Relaxed point defects in TaAgCu2Te2S2 (Cmm2)

Each is one defect in a periodic cell, named by the atoms that it adds and removes. Nearby atoms may have rearranged, and its site needn't be the most stable one. Unless it was free, the lattice is the bulk crystal's, which may come from another functional.

One interstitial H atom (Ag6Cu12HS12Ta6Te12, charge +1), loosely relaxed in r2SCAN:
49
Lattice="0 8.3656 6.1419 0 -8.3656 6.1419 12.0456 4.1828 0" pbc="T T T"
Te 2.224 0.019 1.462
Te 5.81 0.053 1.495
Te 9.818 4.205 1.46
Ag 12.044 3.621 2.941
Ag 8.028 0.026 3.123
Ag 4.03 4.23 3.124
H 0.016 1.659 3.679
S 0.003 6.481 4.845
S 0 -6.387 4.877
S 4.018 -2.224 4.884
S 8.026 -1.894 4.88
S 8.035 1.956 4.882
S 4.045 2.295 4.882
S 4.036 6.147 4.879
S 8.01 6.479 4.885
S 0.006 2.157 4.965
S 12.039 2.258 4.969
Cu 2.013 6.294 6.04
Cu 10.042 10.479 6.037
Ta -0.001 -8.328 6.129
Cu 1.997 -6.222 6.076
Cu 2.027 -2.057 6.093
Cu 6.023 -2.057 6.076
Cu 10.036 -2.045 6.06
Cu 2.067 2.116 6.064
Cu 6.043 2.136 6.09
Cu 10.01 2.123 6.1
Cu 6.023 6.326 6.097
Cu 9.991 6.304 6.071
Ta 4.017 -4.151 6.162
Ta 8.021 0.028 6.16
Ta 4.041 4.227 6.158
Ta 12.044 4.22 6.169
Ta 8.014 8.415 6.157
Te 6.234 -4.152 7.622
Te 1.801 -4.145 7.646
Te 2.204 0.039 7.618
Te 5.804 0.034 7.628
Te 10.239 0.029 7.641
Te 1.812 4.208 7.62
Te 6.245 4.228 7.64
Te 9.841 4.224 7.621
Te 10.242 8.4 7.622
Ag 8.015 0.044 9.263
Ag -0.001 0.06 9.262
Ag 4.024 4.208 9.269
S 8.022 1.964 11.011
S 4.001 2.289 11.026
Cu 6.015 2.13 12.204

One interstitial H atom (Ag6Cu12HS12Ta6Te12, charge -1), loosely relaxed in r2SCAN:
49
Lattice="0 8.3656 6.1419 0 -8.3656 6.1419 12.0456 4.1828 0" pbc="T T T"
Ta 0.017 0.005 0.04
Te 2.223 0.003 1.51
Te 9.839 4.182 1.5
Te 6.266 4.188 1.563
Ag 0.007 -0.02 3.14
Ag 8.035 -0.015 3.116
Ag 4.015 4.185 3.066
S 0.017 -6.437 4.909
S 3.947 -2.151 4.854
S 0.003 -1.932 4.905
S 8.043 -1.936 4.876
S 0.009 1.913 4.901
S 8.043 1.918 4.87
S 3.995 2.25 4.868
S 4.007 6.117 4.872
S 0.007 6.446 4.899
S 8.044 6.443 4.868
H 5.581 -4.174 4.979
Ta 4.155 -4.182 6.017
Cu 6.029 -2.082 6.045
Cu 6.015 2.078 6.039
Cu 6.026 6.281 6.041
Cu 2.053 -6.23 6.113
Cu 2.044 -2.137 6.097
Cu 10.041 -2.103 6.067
Cu 2.019 2.086 6.096
Cu 10.035 2.084 6.077
Ta 4.021 4.182 6.131
Cu 2.02 6.279 6.092
Cu 10.039 6.259 6.08
Cu 10.049 10.454 6.087
Ta 0.01 -0.012 6.18
Ta 8.028 -0.009 6.151
Ta 8.044 8.365 6.151
Te 2.22 -0.012 7.648
Te 5.808 -0.001 7.62
Te 10.248 -0.01 7.616
Te 1.831 4.182 7.64
Te 6.258 4.178 7.568
Te 9.835 4.174 7.65
Te 5.826 8.365 7.612
Te 10.26 8.357 7.63
Te 1.776 -4.18 7.657
Ag 4.081 4.175 9.233
Ag 0.012 0.017 9.288
Ag 8.035 0.013 9.252
S 8.058 1.926 11.021
S 3.954 2.15 11.005
Cu 6.047 2.092 12.193

One interstitial H atom (Ag12Cu24HS24Ta12Te24, atomic moments summing to 0.7 μB), loosely relaxed in r2SCAN:
97
Lattice="-4.0152 -12.5483 -6.1419 4.0152 -12.5483 6.1419 -8.0304 0 12.2838" pbc="T T T"
Ag -4.015 -12.534 -3.04
S -4.023 -14.456 -1.284
S -4.017 -10.604 -1.283
Cu -2.011 -18.812 -0.102
Cu -6.028 -14.61 -0.092
Cu -2.014 -14.623 -0.104
Cu -6.015 -10.421 -0.086
Cu -2.014 -10.443 -0.099
Cu -2.014 -6.271 -0.102
Ta -4.023 -12.53 -0.005
Ta 0 -8.361 0.011
Te -1.8 -20.904 1.463
Te -5.826 -16.703 1.466
Te -2.212 -16.722 1.458
Te -6.243 -12.519 1.457
Te -1.817 -12.54 1.465
Te -2.219 -8.359 1.466
Te -5.819 -8.316 1.463
Te -1.801 -4.194 1.482
Ag -4.003 -20.897 3.112
Ag 0.005 -16.753 3.087
Ag -4.05 -12.619 3.096
Ag -0.017 -8.378 3.118
Ag -4.047 -4.15 3.087
S 0.108 -14.8 4.817
S -4.175 -14.568 4.824
S -4.014 -22.814 4.874
S -4.024 -18.962 4.863
S -0.006 -18.642 4.867
S -8.059 -14.806 4.881
S -3.98 -10.658 4.866
S -8 -10.3 4.861
S -0.021 -10.288 4.893
S 0 -6.435 4.859
S -4.009 -6.082 4.851
S -4.022 -2.238 4.858
H -2.218 -12.99 5.24
Cu -1.899 -14.479 5.932
Cu -6.036 -18.807 6.043
Cu -10.014 -10.458 6.043
Cu -5.976 -10.501 6.049
Cu 2.006 -10.446 6.038
Cu -6.018 -6.269 6.037
Cu -1.999 -6.243 6.049
Ta -4.019 -20.885 6.144
Cu -2.024 -18.764 6.053
Ta 0.026 -16.702 6.121
Cu -10.041 -14.635 6.092
Cu -6.069 -14.622 6.079
Cu 2.058 -14.643 6.088
Ta -3.92 -12.614 6.097
Ta -12.033 -12.534 6.148
Cu -2.011 -10.441 6.128
Ta -8.008 -8.374 6.136
Ta -4.017 -4.163 6.136
Ta -8.046 -16.732 6.157
Ta -0.002 -8.351 6.153
Te -2.21 -16.603 7.535
Te -6.227 -20.896 7.611
Te -10.253 -16.733 7.634
Te -5.832 -16.734 7.62
Te -9.816 -12.534 7.623
Te -6.214 -12.549 7.596
Te 1.805 -12.535 7.607
Te -10.215 -8.372 7.607
Te -5.797 -8.373 7.595
Te -2.208 -8.322 7.629
Te -6.227 -4.178 7.6
Te -1.815 -12.464 7.809
Ag -4.014 -20.926 9.246
Ag -8.003 -8.37 9.248
Ag -8.035 -16.732 9.258
Ag -4.096 -12.535 9.281
Ag -4.022 -4.175 9.252
S -8.017 -23.16 11.007
S -4.007 -18.996 10.999
S -8.024 -18.656 11.009
S -8.022 -14.801 11.015
S -4.031 -14.467 11.025
S -4.03 -10.607 11.03
S -8.022 -10.286 11.019
S -8.023 -6.44 11.012
S -4.03 -6.103 11.011
S -8.007 -1.916 11.019
Cu -6.009 -18.83 12.191
Cu -6.024 -14.632 12.227
Cu -2.017 -14.625 12.186
Cu -6.025 -10.448 12.231
Cu -2.014 -10.431 12.199
Cu -6.023 -6.277 12.222
Ta -8.026 -16.73 12.285
Ta -4.022 -12.538 12.301
Te -5.809 -16.742 13.748
Te -6.231 -12.544 13.78
Te -1.801 -12.536 13.75
Te -5.83 -8.362 13.778
Ag -4.005 -12.54 15.397
